Relaxed structures from a DFT study of Cr on Ru's site at the basal ⟨a⟩ edge dislocation in Ru (P63/mmc)

They can include metastable forms and reference structures, such as a clean host or a free molecule. Learned potentials proposed many of the starting structures, and made any amorphous part.

The defect in the dipole's cell (CrRu743), relaxed in PBEsol with the first 500 atoms held:
744
Lattice="41.8698 0 0 0.0729 25.5336 2.3305 0 0 9.3219" pbc="T T T"
Ru 9.901 5.577 0.554
Ru 15.733 1.311 0.733
Ru 7.262 1.406 0.698
Ru 10.095 1.443 0.69
Ru 12.938 1.419 0.696
Ru 16.022 5.474 0.738
Ru 13.245 5.621 0.669
Ru 26.88 0.746 0.822
Ru 29.653 0.678 0.839
Ru 24.102 0.865 0.804
Ru 21.319 1.009 0.784
Ru 18.534 1.159 0.763
Ru 26.981 4.971 0.786
Ru 24.264 5.072 0.781
Ru 21.541 5.201 0.775
Ru 18.815 5.339 0.767
Ru 8.628 3.496 1.405
Ru 11.547 3.532 1.365
Ru 31.076 15.544 1.428
Ru 28.512 15.559 1.446
Ru 20.036 3.173 1.536
Ru 17.249 3.324 1.504
Ru 14.428 3.473 1.461
Ru 25.691 7.139 1.548
Ru 28.376 7.061 1.546
Ru 28.44 11.312 1.517
Ru 25.809 11.398 1.529
Ru 23.187 11.537 1.545
Ru 25.926 15.669 1.498
Ru 23.345 15.846 1.531
Ru 28.304 2.821 1.577
Ru 25.554 2.906 1.566
Ru 22.799 3.031 1.552
Ru 23.013 7.254 1.551
Ru 20.35 7.39 1.56
Ru 17.712 7.539 1.58
Ru 15.136 7.723 1.636
Ru 20.576 11.691 1.563
Ru 17.971 11.848 1.583
Ru 15.368 11.998 1.605
Ru 7.533 12.089 1.621
Ru 10.146 12.115 1.636
Ru 12.755 12.094 1.623
Ru 20.738 16.004 1.55
Ru 18.112 16.15 1.561
Ru 4.835 16.262 1.568
Ru 7.493 16.35 1.574
Ru 15.468 16.273 1.569
Ru 10.153 16.38 1.577
Ru 12.812 16.356 1.575
Ru 12.62 7.874 1.74
Ru 10.159 7.818 1.769
Ru 11.422 5.6 2.842
Ru 8.68 5.588 2.918
Ru 28.592 17.646 2.932
Ru 31.086 17.719 2.886
Ru 33.555 17.657 2.933
Ru 8.665 1.425 3.028
Ru 11.523 1.447 3.008
Ru 14.332 1.374 3.049
Ru 28.467 13.443 3.032
Ru 26.085 17.808 3.018
Ru 36.075 17.835 3.034
Ru 25.491 0.802 3.143
Ru 22.711 0.936 3.125
Ru 19.927 1.083 3.104
Ru 17.135 1.235 3.081
Ru 28.34 4.937 3.118
Ru 25.622 5.018 3.114
Ru 22.904 5.135 3.109
Ru 20.179 5.269 3.102
Ru 17.424 5.408 3.087
Ru 14.637 5.551 3.055
Ru 28.409 9.181 3.082
Ru 25.753 9.265 3.088
Ru 23.11 9.389 3.096
Ru 20.483 9.535 3.108
Ru 17.877 9.694 3.126
Ru 25.853 13.541 3.052
Ru 23.251 13.691 3.074
Ru 20.646 13.848 3.094
Ru 18.035 14.002 3.112
Ru 15.413 14.139 3.127
Ru 7.516 14.218 3.138
Ru 12.781 14.225 3.141
Ru 10.149 14.255 3.145
Ru 23.505 17.998 3.076
Ru 38.666 18.003 3.083
Ru 20.871 18.149 3.099
Ru 41.309 18.143 3.099
Ru 2.106 18.274 3.105
Ru 18.208 18.285 3.106
Ru 4.784 18.389 3.108
Ru 15.529 18.399 3.109
Ru 7.47 18.469 3.11
Ru 10.157 18.503 3.111
Ru 12.845 18.476 3.11
Ru 23.964 22.217 3.147
Ru 21.185 22.365 3.122
Ru 1.918 22.499 3.104
Ru 18.419 22.509 3.104
Ru 4.67 22.621 3.091
Ru 15.664 22.633 3.09
Ru 7.418 22.709 3.08
Ru 10.166 22.745 3.076
Ru 12.916 22.717 3.08
Ru 28.269 0.706 3.165
Ru 15.295 9.866 3.158
Ru 7.577 9.971 3.202
Ru 10.145 9.992 3.228
Ru 12.716 9.982 3.209
Ru 26.804 22.048 3.212
Ru 35.439 22.073 3.187
Ru 29.651 22.044 3.258
Ru 32.563 22.01 3.283
Ru 10.095 3.496 3.707
Ru 12.965 3.523 3.729
Ru 15.847 3.402 3.819
Ru 7.219 3.535 3.766
Ru 29.798 15.538 3.765
Ru 32.359 15.541 3.765
Ru 27.219 15.601 3.803
Ru 24.638 15.758 3.849
Ru 6.004 24.78 3.836
Ru 14.339 24.794 3.835
Ru 8.776 24.852 3.818
Ru 11.563 24.857 3.816
Ru 26.929 2.857 3.902
Ru 24.178 2.965 3.89
Ru 21.42 3.101 3.875
Ru 18.645 3.248 3.851
Ru 27.032 7.095 3.877
Ru 24.351 7.192 3.88
Ru 21.679 7.32 3.885
Ru 19.028 7.463 3.896
Ru 16.419 7.627 3.931
Ru 27.124 11.348 3.852
Ru 24.496 11.463 3.868
Ru 21.881 11.614 3.884
Ru 19.273 11.769 3.903
Ru 16.671 11.926 3.925
Ru 14.065 12.057 3.946
Ru 22.046 15.927 3.871
Ru 19.427 16.079 3.886
Ru 3.511 16.205 3.895
Ru 16.792 16.215 3.895
Ru 6.163 16.311 3.901
Ru 14.141 16.321 3.902
Ru 8.823 16.374 3.906
Ru 11.482 16.376 3.906
Ru 25.163 20.055 3.914
Ru 37.018 20.067 3.911
Ru 22.414 20.2 3.89
Ru 39.795 20.197 3.889
Ru 0.649 20.329 3.881
Ru 19.677 20.339 3.882
Ru 3.369 20.455 3.876
Ru 16.955 20.466 3.876
Ru 6.086 20.557 3.871
Ru 8.803 20.618 3.868
Ru 11.521 20.618 3.868
Ru 14.239 20.567 3.871
Ru 25.485 24.225 3.919
Ru 22.684 24.381 3.895
Ru 19.899 24.53 3.872
Ru 17.116 24.674 3.852
Ru 13.884 7.835 4.021
Ru 8.841 12.116 3.961
Ru 11.449 12.112 3.962
Ru 34.244 19.921 3.964
Ru 28.156 19.956 4.011
Ru 28.278 24.123 3.964
Ru 31.118 24.094 3.968
Ru 8.9 7.882 4.086
Ru 11.399 7.853 4.086
Ru 30.942 19.965 4.109
Ru 10.269 5.571 5.209
Ru 29.826 17.681 5.232
Ru 32.326 17.655 5.23
Ru 13.051 5.58 5.301
Ru 27.34 17.704 5.299
Ru 34.816 17.721 5.333
Ru 21.319 1.009 5.445
Ru 18.533 1.158 5.423
Ru 15.732 1.314 5.398
Ru 7.263 1.408 5.362
Ru 10.099 1.441 5.35
Ru 12.938 1.415 5.354
Ru 26.981 4.971 5.446
Ru 24.264 5.072 5.442
Ru 21.542 5.2 5.436
Ru 18.805 5.34 5.428
Ru 16.055 5.485 5.403
Ru 27.08 9.217 5.416
Ru 24.429 9.324 5.422
Ru 21.794 9.461 5.431
Ru 19.177 9.613 5.447
Ru 29.773 13.424 5.356
Ru 27.157 13.481 5.372
Ru 24.552 13.614 5.393
Ru 21.949 13.77 5.415
Ru 19.341 13.926 5.434
Ru 24.804 17.913 5.388
Ru 37.364 17.922 5.394
Ru 22.193 18.076 5.422
Ru 39.986 18.074 5.423
Ru 0.77 18.21 5.434
Ru 19.542 18.219 5.433
Ru 3.444 18.335 5.437
Ru 16.87 18.346 5.438
Ru 6.126 18.435 5.439
Ru 14.188 18.442 5.44
Ru 8.813 18.493 5.441
Ru 11.502 18.498 5.441
Ru 0.54 22.431 5.442
Ru 19.799 22.439 5.442
Ru 3.295 22.563 5.428
Ru 17.041 22.574 5.428
Ru 6.044 22.671 5.416
Ru 8.793 22.734 5.408
Ru 11.54 22.739 5.406
Ru 14.29 22.681 5.415
Ru 26.879 0.745 5.482
Ru 29.655 0.68 5.501
Ru 24.102 0.865 5.465
Ru 16.585 9.782 5.469
Ru 14.003 9.938 5.516
Ru 16.725 14.076 5.45
Ru 6.198 14.183 5.463
Ru 8.833 14.246 5.474
Ru 14.098 14.19 5.466
Ru 11.465 14.251 5.474
Ru 25.371 22.137 5.498
Ru 36.843 22.145 5.501
Ru 22.573 22.291 5.466
Ru 8.864 9.995 5.552
Ru 11.425 9.997 5.553
Ru 28.251 22.013 5.587
Ru 31.119 22.04 5.611
Ru 33.997 21.997 5.553
Ru 8.654 3.524 6.037
Ru 11.563 3.492 6.06
Ru 14.411 3.491 6.104
Ru 31.078 15.544 6.089
Ru 28.507 15.555 6.109
Ru 10.173 24.868 6.145
Ru 28.303 2.821 6.237
Ru 25.555 2.905 6.227
Ru 22.8 3.03 6.213
Ru 20.034 3.174 6.195
Ru 17.253 3.323 6.17
Ru 25.691 7.139 6.209
Ru 28.375 7.061 6.207
Ru 23.013 7.254 6.212
Ru 20.35 7.39 6.219
Ru 17.717 7.541 6.242
Ru 28.44 11.312 6.177
Ru 25.809 11.4 6.19
Ru 23.187 11.538 6.206
Ru 20.576 11.691 6.224
Ru 17.971 11.849 6.244
Ru 25.928 15.674 6.16
Ru 23.345 15.846 6.192
Ru 20.739 16.005 6.21
Ru 18.112 16.15 6.222
Ru 4.835 16.262 6.229
Ru 7.493 16.349 6.235
Ru 15.468 16.273 6.23
Ru 10.152 16.38 6.238
Ru 12.812 16.356 6.235
Ru 23.795 20.131 6.23
Ru 38.414 20.13 6.224
Ru 21.04 20.27 6.215
Ru 41.158 20.264 6.215
Ru 2.01 20.394 6.209
Ru 18.316 20.404 6.209
Ru 4.727 20.509 6.204
Ru 15.597 20.52 6.204
Ru 7.445 20.594 6.2
Ru 10.162 20.626 6.198
Ru 12.879 20.6 6.2
Ru 24.083 24.305 6.236
Ru 21.291 24.456 6.213
Ru 18.507 24.604 6.193
Ru 4.617 24.726 6.174
Ru 15.727 24.736 6.174
Ru 7.388 24.823 6.159
Ru 12.949 24.831 6.153
Ru 15.139 7.734 6.302
Ru 15.369 11.998 6.266
Ru 7.533 12.088 6.28
Ru 10.145 12.115 6.297
Ru 12.755 12.094 6.286
Ru 26.579 19.988 6.261
Ru 35.618 19.996 6.271
Ru 29.694 24.09 6.309
Ru 32.552 24.109 6.29
Ru 26.886 24.164 6.268
Ru 10.139 7.82 6.431
Ru 12.633 7.89 6.387
Ru 32.526 19.946 6.404
Ru 29.79 19.934 6.478
Ru 8.727 5.606 7.514
Ru 31.066 17.72 7.548
Ru 11.46 5.591 7.553
Ru 33.562 17.645 7.607
Ru 28.604 17.662 7.579
Ru 17.135 1.237 7.741
Ru 8.673 1.441 7.674
Ru 11.529 1.432 7.689
Ru 14.325 1.382 7.705
Ru 14.614 5.551 7.693
Ru 28.409 9.181 7.743
Ru 25.753 9.266 7.749
Ru 28.466 13.443 7.695
Ru 25.854 13.541 7.713
Ru 23.251 13.691 7.735
Ru 26.087 17.817 7.684
Ru 36.074 17.832 7.694
Ru 23.509 18.001 7.739
Ru 38.669 18.001 7.742
Ru 7.418 22.709 7.742
Ru 10.167 22.744 7.737
Ru 12.915 22.716 7.74
Ru 28.265 0.705 7.822
Ru 25.493 0.8 7.807
Ru 22.712 0.935 7.785
Ru 19.926 1.083 7.765
Ru 28.34 4.937 7.779
Ru 25.622 5.018 7.775
Ru 22.904 5.135 7.77
Ru 20.178 5.269 7.763
Ru 17.427 5.41 7.752
Ru 23.109 9.389 7.757
Ru 20.483 9.535 7.768
Ru 17.878 9.694 7.788
Ru 15.296 9.871 7.82
Ru 20.646 13.849 7.755
Ru 18.035 14.002 7.772
Ru 15.413 14.14 7.789
Ru 7.516 14.219 7.8
Ru 12.781 14.225 7.801
Ru 10.149 14.255 7.806
Ru 20.871 18.149 7.758
Ru 41.309 18.143 7.761
Ru 2.105 18.275 7.767
Ru 18.207 18.285 7.767
Ru 4.785 18.389 7.769
Ru 15.53 18.399 7.77
Ru 7.469 18.47 7.771
Ru 10.158 18.503 7.772
Ru 12.845 18.476 7.771
Ru 23.968 22.215 7.813
Ru 21.182 22.366 7.782
Ru 1.919 22.499 7.765
Ru 18.419 22.508 7.765
Ru 4.671 22.622 7.751
Ru 15.664 22.633 7.752
Ru 7.572 9.978 7.861
Ru 10.147 9.992 7.889
Ru 12.711 9.979 7.872
Ru 32.588 22.04 7.914
Ru 26.789 22.065 7.855
Ru 35.429 22.061 7.863
Ru 29.669 22.006 7.952
Ru 7.233 3.523 8.403
Ru 10.09 3.501 8.373
Ru 12.978 3.547 8.415
Ru 29.799 15.545 8.422
Ru 32.359 15.534 8.429
Ru 21.419 3.101 8.536
Ru 18.647 3.249 8.515
Ru 15.836 3.402 8.469
Ru 27.032 7.094 8.539
Ru 24.351 7.193 8.541
Ru 21.679 7.32 8.545
Ru 27.124 11.346 8.514
Ru 24.496 11.464 8.529
Ru 21.881 11.613 8.545
Ru 27.218 15.601 8.463
Ru 24.641 15.761 8.508
Ru 22.045 15.927 8.533
Ru 19.428 16.078 8.547
Ru 39.789 20.197 8.549
Ru 0.649 20.33 8.542
Ru 19.678 20.338 8.543
Ru 3.37 20.455 8.537
Ru 16.956 20.466 8.537
Ru 6.086 20.557 8.532
Ru 8.803 20.615 8.529
Ru 11.521 20.622 8.529
Ru 14.238 20.566 8.532
Ru 19.899 24.531 8.533
Ru 17.116 24.675 8.513
Ru 6.003 24.781 8.498
Ru 8.778 24.85 8.479
Ru 14.338 24.793 8.495
Ru 11.565 24.858 8.479
Ru 26.929 2.857 8.563
Ru 24.178 2.964 8.551
Ru 19.03 7.463 8.559
Ru 16.42 7.631 8.595
Ru 19.273 11.769 8.564
Ru 16.671 11.928 8.587
Ru 8.841 12.112 8.62
Ru 11.449 12.118 8.625
Ru 14.064 12.053 8.607
Ru 3.511 16.204 8.556
Ru 16.792 16.216 8.557
Ru 6.163 16.312 8.562
Ru 14.141 16.32 8.564
Ru 8.823 16.373 8.567
Ru 11.483 16.377 8.567
Ru 27.972 19.916 8.646
Ru 34.109 19.956 8.64
Ru 25.195 20.064 8.578
Ru 37.046 20.061 8.569
Ru 22.405 20.2 8.551
Ru 28.279 24.119 8.621
Ru 31.122 24.092 8.628
Ru 25.484 24.228 8.584
Ru 22.684 24.38 8.554
Ru 13.888 7.837 8.66
Ru 8.905 7.877 8.739
Ru 11.405 7.865 8.753
Ru 31.312 19.96 8.766
Ru 29.821 17.669 9.887
Ru 32.321 17.66 9.899
Ru 29.773 13.418 10.015
Ru 27.158 13.485 10.033
Ru 27.336 17.702 9.981
Ru 34.813 17.72 9.978
Ru 24.803 17.91 10.046
Ru 27.08 9.218 10.076
Ru 24.429 9.323 10.083
Ru 21.794 9.461 10.093
Ru 19.177 9.613 10.107
Ru 16.581 9.779 10.133
Ru 24.551 13.611 10.053
Ru 21.949 13.771 10.076
Ru 19.341 13.926 10.095
Ru 16.725 14.075 10.112
Ru 6.198 14.181 10.124
Ru 8.833 14.248 10.134
Ru 11.465 14.249 10.136
Ru 14.098 14.192 10.126
Ru 37.364 17.924 10.055
Ru 22.192 18.076 10.081
Ru 39.985 18.074 10.086
Ru 0.77 18.21 10.094
Ru 19.542 18.219 10.095
Ru 3.444 18.335 10.098
Ru 16.87 18.346 10.099
Ru 6.126 18.434 10.101
Ru 14.188 18.444 10.101
Ru 8.813 18.495 10.102
Ru 11.502 18.497 10.102
Ru 22.571 22.291 10.124
Ru 0.54 22.431 10.102
Ru 19.8 22.439 10.104
Ru 3.295 22.563 10.089
Ru 17.041 22.575 10.089
Ru 6.044 22.671 10.077
Ru 8.793 22.735 10.068
Ru 11.541 22.739 10.069
Ru 14.289 22.68 10.076
Ru 14.004 9.938 10.177
Ru 8.863 10.001 10.21
Ru 11.424 9.991 10.218
Ru 28.238 21.991 10.223
Ru 33.982 22.011 10.238
Ru 25.381 22.137 10.17
Ru 36.852 22.145 10.153
Ru 31.124 22.035 10.268
Ru 4.617 24.724 10.837
Ru 15.725 24.739 10.833
Ru 7.392 24.823 10.816
Ru 12.953 24.833 10.817
Ru 10.167 24.869 10.807
Ru 26.602 19.988 10.945
Ru 35.639 19.993 10.914
Ru 23.791 20.129 10.887
Ru 38.411 20.131 10.888
Ru 21.041 20.27 10.877
Ru 41.159 20.264 10.876
Ru 2.01 20.394 10.87
Ru 18.316 20.404 10.87
Ru 4.728 20.509 10.865
Ru 15.597 20.52 10.865
Ru 7.445 20.593 10.861
Ru 10.162 20.626 10.859
Ru 12.88 20.6 10.861
Ru 26.892 24.157 10.934
Ru 24.082 24.303 10.898
Ru 21.292 24.456 10.874
Ru 18.506 24.604 10.854
Ru 29.687 24.105 10.951
Ru 32.544 24.093 10.967
Ru 29.75 19.946 11.086
Ru 32.478 19.928 11.131
Ru 4.471 1.298 0.74
Ru 4.172 5.471 0.749
Ru 7.103 5.578 0.68
Ru 32.441 0.684 0.839
Ru 35.216 0.753 0.82
Ru 37.989 0.87 0.803
Ru 40.768 1.009 0.784
Ru 1.676 1.15 0.764
Ru 29.699 4.915 0.788
Ru 32.417 4.92 0.788
Ru 35.136 4.977 0.786
Ru 37.851 5.08 0.779
Ru 40.568 5.205 0.773
Ru 1.428 5.336 0.769
Ru 0.19 3.171 1.537
Ru 2.962 3.312 1.514
Ru 5.788 3.47 1.456
Ru 31.063 7.032 1.546
Ru 33.752 7.065 1.547
Ru 36.438 7.144 1.548
Ru 31.073 11.28 1.512
Ru 33.707 11.315 1.518
Ru 36.339 11.404 1.53
Ru 38.963 11.54 1.545
Ru 33.651 15.555 1.456
Ru 36.231 15.684 1.505
Ru 38.817 15.848 1.534
Ru 31.052 2.791 1.58
Ru 33.802 2.826 1.576
Ru 36.549 2.912 1.566
Ru 39.3 3.035 1.551
Ru 39.115 7.258 1.551
Ru 41.779 7.388 1.556
Ru 2.552 7.53 1.576
Ru 5.148 7.698 1.623
Ru 41.576 11.686 1.562
Ru 2.315 11.836 1.581
Ru 4.92 11.984 1.603
Ru 41.429 15.999 1.55
Ru 2.19 16.139 1.561
Ru 7.662 7.888 1.708
Ru 5.597 5.536 3.048
Ru 31.077 13.42 3.021
Ru 33.689 13.445 3.038
Ru 36.601 0.807 3.144
Ru 39.378 0.94 3.124
Ru 0.286 1.079 3.105
Ru 3.07 1.224 3.084
Ru 5.875 1.366 3.051
Ru 31.058 4.91 3.119
Ru 33.777 4.941 3.118
Ru 36.494 5.025 3.115
Ru 39.209 5.141 3.108
Ru 0.059 5.27 3.104
Ru 2.802 5.402 3.094
Ru 31.069 9.156 3.08
Ru 33.73 9.185 3.083
Ru 36.388 9.268 3.09
Ru 39.031 9.39 3.096
Ru 41.659 9.53 3.107
Ru 2.402 9.682 3.124
Ru 36.302 13.547 3.054
Ru 38.906 13.691 3.078
Ru 41.514 13.844 3.095
Ru 2.259 13.99 3.111
Ru 4.883 14.128 3.126
Ru 38.25 22.219 3.148
Ru 41.029 22.362 3.119
Ru 31.046 0.668 3.172
Ru 33.831 0.711 3.159
Ru 4.99 9.849 3.151
Ru 4.373 3.387 3.818
Ru 29.757 11.285 3.844
Ru 32.389 11.289 3.844
Ru 34.942 15.607 3.812
Ru 29.679 2.797 3.911
Ru 32.427 2.8 3.91
Ru 35.176 2.864 3.902
Ru 37.927 2.971 3.891
Ru 40.675 3.102 3.877
Ru 1.572 3.242 3.858
Ru 29.719 7.038 3.877
Ru 32.409 7.041 3.877
Ru 35.098 7.098 3.876
Ru 37.789 7.199 3.891
Ru 40.437 7.321 3.896
Ru 1.232 7.457 3.892
Ru 3.856 7.61 3.923
Ru 35.025 11.348 3.854
Ru 37.654 11.47 3.869
Ru 40.269 11.612 3.885
Ru 1.01 11.76 3.901
Ru 3.617 11.913 3.923
Ru 6.224 12.043 3.942
Ru 37.52 15.769 3.851
Ru 40.12 15.925 3.873
Ru 0.872 16.069 3.887
Ru 36.747 24.237 3.92
Ru 39.541 24.382 3.893
Ru 0.45 24.525 3.874
Ru 3.228 24.663 3.855
Ru 6.407 7.809 3.983
Ru 33.954 24.125 3.957
Ru 40.766 1.01 5.445
Ru 1.676 1.151 5.426
Ru 4.47 1.296 5.399
Ru 32.418 4.917 5.449
Ru 35.137 4.979 5.445
Ru 37.867 5.098 5.449
Ru 40.552 5.22 5.444
Ru 1.42 5.337 5.428
Ru 4.198 5.465 5.407
Ru 6.972 5.611 5.357
Ru 29.739 9.16 5.412
Ru 32.4 9.161 5.412
Ru 35.061 9.219 5.415
Ru 37.724 9.307 5.432
Ru 40.338 9.441 5.438
Ru 1.098 9.602 5.443
Ru 32.381 13.418 5.357
Ru 34.997 13.489 5.376
Ru 37.605 13.615 5.396
Ru 40.209 13.768 5.417
Ru 0.951 13.917 5.433
Ru 3.569 14.061 5.449
Ru 32.443 0.683 5.499
Ru 35.215 0.754 5.481
Ru 37.991 0.872 5.463
Ru 29.7 4.918 5.45
Ru 3.7 9.76 5.466
Ru 6.279 9.924 5.505
Ru 39.644 22.291 5.46
Ru 5.777 3.46 6.131
Ru 33.646 15.561 6.115
Ru 31.054 2.791 6.241
Ru 33.801 2.826 6.238
Ru 36.551 2.912 6.227
Ru 39.3 3.044 6.214
Ru 0.186 3.171 6.199
Ru 2.967 3.314 6.171
Ru 31.067 7.032 6.207
Ru 33.752 7.065 6.208
Ru 36.455 7.145 6.214
Cr 39.114 7.259 6.211
Ru 41.762 7.388 6.223
Ru 2.553 7.528 6.234
Ru 31.073 11.28 6.172
Ru 33.707 11.315 6.179
Ru 36.341 11.403 6.192
Ru 38.963 11.528 6.206
Ru 41.576 11.686 6.224
Ru 2.315 11.836 6.241
Ru 36.231 15.681 6.167
Ru 38.818 15.846 6.194
Ru 41.43 15.998 6.212
Ru 2.19 16.139 6.222
Ru 38.147 24.309 6.234
Ru 40.93 24.454 6.213
Ru 1.84 24.595 6.195
Ru 5.144 7.696 6.281
Ru 4.919 11.983 6.263
Ru 35.341 24.167 6.268
Ru 7.668 7.877 6.382
Ru 3.072 1.223 7.744
Ru 5.871 1.363 7.714
Ru 5.577 5.539 7.726
Ru 31.069 9.156 7.741
Ru 33.73 9.183 7.744
Ru 36.388 9.269 7.748
Ru 39.03 9.372 7.741
Ru 31.076 13.42 7.682
Ru 33.689 13.444 7.696
Ru 36.303 13.545 7.715
Ru 38.906 13.691 7.736
Ru 31.051 0.667 7.833
Ru 33.826 0.712 7.824
Ru 36.603 0.811 7.802
Ru 39.378 0.94 7.784
Ru 0.285 1.081 7.765
Ru 31.059 4.91 7.78
Ru 33.777 4.942 7.779
Ru 36.495 5.026 7.773
Ru 39.209 5.158 7.752
Ru 0.057 5.271 7.762
Ru 2.805 5.402 7.753
Ru 41.659 9.529 7.767
Ru 2.403 9.681 7.784
Ru 4.99 9.847 7.813
Ru 41.513 13.841 7.756
Ru 2.259 13.99 7.772
Ru 4.883 14.127 7.787
Ru 38.255 22.221 7.804
Ru 41.027 22.362 7.782
Ru 37.924 2.971 8.548
Ru 40.678 3.102 8.535
Ru 1.575 3.242 8.516
Ru 4.364 3.387 8.487
Ru 29.719 7.039 8.537
Ru 32.408 7.04 8.538
Ru 35.098 7.1 8.54
Ru 37.781 7.198 8.523
Ru 40.446 7.322 8.528
Ru 29.757 11.287 8.504
Ru 32.389 11.287 8.505
Ru 35.024 11.351 8.515
Ru 37.653 11.467 8.527
Ru 40.271 11.614 8.543
Ru 34.94 15.608 8.472
Ru 37.521 15.767 8.513
Ru 40.12 15.925 8.534
Ru 0.873 16.07 8.548
Ru 0.45 24.525 8.534
Ru 3.229 24.664 8.515
Ru 29.678 2.797 8.57
Ru 32.426 2.8 8.571
Ru 35.176 2.864 8.563
Ru 1.233 7.458 8.555
Ru 3.856 7.607 8.583
Ru 1.011 11.76 8.563
Ru 3.617 11.912 8.582
Ru 6.223 12.047 8.604
Ru 33.956 24.128 8.621
Ru 36.746 24.235 8.578
Ru 39.541 24.385 8.555
Ru 6.41 7.811 8.66
Ru 32.381 13.423 10.019
Ru 34.998 13.485 10.036
Ru 29.739 9.159 10.072
Ru 32.399 9.162 10.072
Ru 35.059 9.22 10.078
Ru 37.712 9.326 10.081
Ru 40.347 9.459 10.09
Ru 1.1 9.605 10.106
Ru 3.7 9.763 10.126
Ru 37.604 13.618 10.057
Ru 40.21 13.769 10.078
Ru 0.951 13.917 10.095
Ru 3.569 14.062 10.11
Ru 39.641 22.291 10.124
Ru 6.282 9.923 10.167
Ru 35.346 24.17 10.926
Ru 38.144 24.31 10.896
Ru 40.932 24.454 10.874
Ru 1.839 24.595 10.855
